Relaxed surfaces of In3Mg2Li3 (P-4m2)

Miller indices refer to the conventional cell with roughly a = 4.8 Å, c = 6.8 Å. A slab's termination, or an adsorbate's site, needn't be the most stable one. Unless it was free, the lattice is the bulk crystal's, which may come from another functional.

A (112) slab (15 In, 15 Li and 10 Mg atoms), relaxed in r2SCAN with the first 8 atoms held:
40
Lattice="7.0339 0 0 0 9.6484 0 0 0 24.0979" pbc="T T F"
Mg 0 4.217 12.049
Li 3.517 4.217 12.049
Li 1.758 6.611 12.03
In 5.275 6.569 11.985
In 0 9.041 12.049
Mg 3.517 9.041 12.049
Li 1.758 1.823 12.068
In 5.275 1.865 12.113
In 5.132 1.888 7.019
Li 1.888 1.872 7.098
Mg 3.538 4.371 7.102
Li 3.717 8.965 7.083
Mg 6.81 9.161 7.072
In 0.059 4.176 7.21
Li 1.481 6.656 7.153
In 5.424 6.622 7.272
In 1.725 9.06 9.358
Mg 6.976 1.865 9.511
Mg 3.51 6.686 9.539
Li 5.245 4.289 9.638
Li 5.297 9.042 9.628
In 3.556 1.823 9.651
In 1.794 4.281 9.736
Li 0.014 6.641 9.701
Li 0.014 1.792 14.397
In 1.794 4.152 14.362
In 3.556 6.611 14.447
Li 5.245 4.145 14.46
Li 5.297 9.04 14.47
Mg 3.51 1.747 14.559
Mg 6.976 6.568 14.587
In 1.725 9.022 14.74
In 5.424 1.812 16.826
Li 1.481 1.778 16.944
In 0.059 4.257 16.888
Mg 3.538 4.063 16.996
Li 1.888 6.561 17
Mg 6.81 8.921 17.025
Li 3.717 9.117 17.015
In 5.132 6.545 17.079
